Relaxed structures from a DFT study of Mo on Ti's site at the coherent twin boundary through the cations on (111) in TiN (Fm-3m)

They can include metastable forms and reference structures, such as a clean host or a free molecule. Learned potentials proposed many of the starting structures, and made any amorphous part.

A guest at one site (MoN126Ti125), relaxed in r2SCAN:
252
Lattice="8.9782 0 0 -4.4891 7.7754 0 0 0 34.3876" pbc="T T T"
Mo 1.496 0.864 1.138
Ti 1.496 6.048 1.145
Ti 4.47 0.863 1.153
Ti 7.501 0.863 1.153
Ti 0.01 3.439 1.153
Ti 2.982 3.439 1.153
Ti 5.985 3.456 1.152
Ti -1.505 6.065 1.153
Ti 4.498 6.065 1.153
N -0.035 1.748 2.402
N 3.027 1.748 2.402
N 5.985 1.722 2.363
N -1.492 4.322 2.363
N 1.496 4.317 2.368
N 4.484 4.322 2.363
N -2.993 6.872 2.402
N -0.003 6.913 2.368
N 2.995 6.913 2.368
Ti 0.007 0.004 3.576
Ti 2.986 0.004 3.576
Ti 1.496 2.584 3.576
Ti 4.513 2.606 3.605
Ti 7.458 2.606 3.605
Ti 0.001 5.184 3.583
Ti 2.991 5.184 3.583
Ti 5.985 5.155 3.605
Ti 1.496 7.774 3.583
N 1.496 0.864 4.819
N 4.485 0.859 4.824
N 7.486 0.859 4.824
N 0.007 3.455 4.824
N 2.986 3.455 4.824
N 5.985 3.456 4.829
N 1.496 6.048 4.825
N -1.494 6.054 4.824
N 4.487 6.054 4.824
Ti 0.004 1.726 6.043
Ti 2.989 1.726 6.043
Ti 5.985 1.738 6.038
Ti -1.506 4.314 6.038
Ti 4.498 4.314 6.038
Ti -2.993 6.916 6.043
Ti 1.496 4.326 6.051
Ti 0.006 6.908 6.051
Ti 2.987 6.908 6.051
N 0 0 7.233
N 2.993 0 7.233
N 5.985 0.002 7.234
N -1.495 2.591 7.236
N 1.496 2.592 7.233
N 4.488 2.591 7.236
N -2.993 5.185 7.236
N -0.002 5.183 7.234
N 2.994 5.183 7.234
Ti 1.496 0.864 8.53
Ti 4.489 0.864 8.528
Ti 7.482 0.864 8.528
Ti 0 3.456 8.528
Ti 2.993 3.456 8.528
Ti 5.985 3.456 8.538
Ti -1.497 6.047 8.528
Ti 1.496 6.048 8.533
Ti 4.489 6.047 8.528
N 2.994 0 9.822
N 8.977 0 9.822
N -1.495 2.591 9.822
N 1.496 2.593 9.822
N 4.488 2.591 9.822
N -2.993 5.185 9.822
N 0.001 5.184 9.823
N 2.992 5.184 9.823
N 1.496 7.774 9.823
Ti -0.001 1.729 11.008
Ti 2.994 1.729 11.008
Ti 5.985 1.728 11.009
Ti -1.496 4.32 11.009
Ti 1.496 4.319 11.01
Ti 4.489 4.32 11.009
Ti -2.993 6.91 11.008
Ti -0.001 6.912 11.01
Ti 2.993 6.912 11.01
N 1.496 0.864 12.229
N 4.489 0.864 12.23
N 7.482 0.864 12.23
N 0 3.456 12.23
N 2.993 3.456 12.23
N 5.985 3.456 12.23
N -1.496 6.048 12.23
N 1.496 6.048 12.229
N 4.489 6.048 12.23
Ti 0 0 13.468
Ti 2.993 0 13.468
Ti 5.985 0 13.469
Ti -1.496 2.592 13.469
Ti 1.496 2.592 13.468
Ti 4.489 2.592 13.469
Ti -2.993 5.184 13.469
Ti 0 5.184 13.469
Ti 2.993 5.184 13.469
N 0 1.728 14.681
N 2.993 1.728 14.681
N 5.985 1.728 14.681
N -1.497 4.32 14.681
N 1.496 4.319 14.682
N 4.489 4.32 14.681
N -2.993 6.912 14.681
N 0 6.912 14.682
N 2.993 6.912 14.682
Ti 1.496 0.864 15.896
Ti 4.489 0.864 15.896
Ti 7.482 0.864 15.896
Ti 0 3.456 15.896
Ti 2.993 3.456 15.896
Ti 5.985 3.456 15.897
Ti -1.496 6.047 15.896
Ti 1.496 6.048 15.897
Ti 4.489 6.047 15.896
N 0 0 17.122
N 2.993 0 17.122
N 5.985 0 17.122
N -1.496 2.592 17.122
N 1.496 2.592 17.122
N 4.489 2.592 17.122
N -2.993 5.184 17.122
N 0 5.184 17.122
N 2.993 5.184 17.122
Ti 0 1.728 18.347
Ti 2.993 1.728 18.347
Ti 5.985 1.728 18.347
Ti -1.496 4.32 18.347
Ti 1.496 4.32 18.347
Ti 4.489 4.32 18.347
Ti -2.993 6.911 18.347
Ti 0 6.911 18.347
Ti 2.993 6.911 18.347
N 1.496 0.864 19.562
N 4.489 0.864 19.562
N 7.482 0.864 19.562
N 0 3.456 19.562
N 2.993 3.456 19.562
N 5.985 3.456 19.562
N -1.496 6.048 19.562
N 1.496 6.048 19.562
N 4.489 6.048 19.562
Ti 0 0 20.775
Ti 2.992 0 20.775
Ti 5.985 0 20.775
Ti -1.497 2.592 20.776
Ti 1.496 2.591 20.775
Ti 4.489 2.592 20.776
Ti -2.993 5.183 20.776
Ti 0 5.184 20.775
Ti 2.992 5.184 20.775
N 0 1.728 22.014
N 2.992 1.728 22.014
N 5.985 1.728 22.013
N -1.497 4.32 22.013
N 1.496 4.32 22.014
N 4.489 4.32 22.013
N -2.993 6.912 22.014
N 0 6.911 22.014
N 2.992 6.911 22.014
Ti 1.496 0.864 23.235
Ti 4.489 0.864 23.232
Ti 7.482 0.864 23.232
Ti 0 3.456 23.232
Ti 2.993 3.456 23.232
Ti 5.985 3.456 23.235
Ti -1.497 6.047 23.232
Ti 1.496 6.048 23.235
Ti 4.489 6.047 23.232
N 0 0 24.422
N 2.993 0 24.422
N 5.985 -0.001 24.421
N -1.497 2.592 24.421
N 1.496 2.592 24.422
N 4.489 2.592 24.421
N -2.993 5.183 24.421
N 0.001 5.184 24.421
N 2.992 5.184 24.421
Ti 0 1.728 25.715
Ti 2.993 1.728 25.715
Ti 5.985 1.727 25.715
Ti -1.495 4.32 25.715
Ti 1.496 4.318 25.715
Ti 4.488 4.32 25.715
Ti -2.993 6.911 25.715
Ti -0.002 6.912 25.715
Ti 2.994 6.912 25.715
N -0.001 0 27.01
N 2.993 0 27.01
N 5.985 0 27.009
N -1.497 2.592 27.008
N 1.496 2.593 27.01
N 4.49 2.592 27.008
N -2.993 5.183 27.008
N 0 5.183 27.009
N 2.993 5.183 27.009
Ti 1.496 0.864 28.193
Ti 4.488 0.867 28.201
Ti 7.483 0.867 28.201
Ti -0.002 3.454 28.201
Ti 2.995 3.454 28.201
Ti 5.985 3.456 28.199
Ti -1.499 6.047 28.201
Ti 1.496 6.048 28.184
Ti 4.492 6.047 28.201
N 0 1.728 29.419
N 2.992 1.728 29.419
N 5.985 1.726 29.417
N -1.495 4.321 29.417
N 1.496 4.321 29.415
N 4.487 4.321 29.417
N -2.993 6.912 29.419
N 0.001 6.911 29.415
N 2.992 6.911 29.415
Ti 0.006 0.004 30.656
Ti 2.986 0.004 30.656
Ti 1.496 2.584 30.656
Ti 4.497 2.596 30.652
Ti 7.474 2.596 30.652
Ti 0.002 5.185 30.653
Ti 2.991 5.185 30.653
Ti 5.985 5.175 30.652
Ti 1.496 7.773 30.653
N 1.496 0.864 31.878
N 4.486 0.867 31.869
N 7.485 0.867 31.869
N -0.002 3.451 31.869
N 2.994 3.451 31.869
N 5.985 3.456 31.873
N -1.501 6.048 31.869
N 1.496 6.048 31.868
N 4.494 6.048 31.869
Ti 0.006 1.725 33.099
Ti 2.987 1.725 33.099
Ti 5.985 1.728 33.09
Ti -1.497 4.319 33.09
Ti 1.496 4.336 33.071
Ti 4.49 4.319 33.09
Ti -2.993 6.918 33.099
Ti 0.014 6.903 33.071
Ti 2.979 6.903 33.071
N 5.985 0.005 34.318
N -1.493 2.59 34.316
N 1.496 2.637 34.28
N 4.486 2.59 34.316
N -2.993 5.187 34.316
N -0.004 5.181 34.318
N 2.997 5.181 34.318
N -1.457 7.753 34.28
N 4.45 7.753 34.28
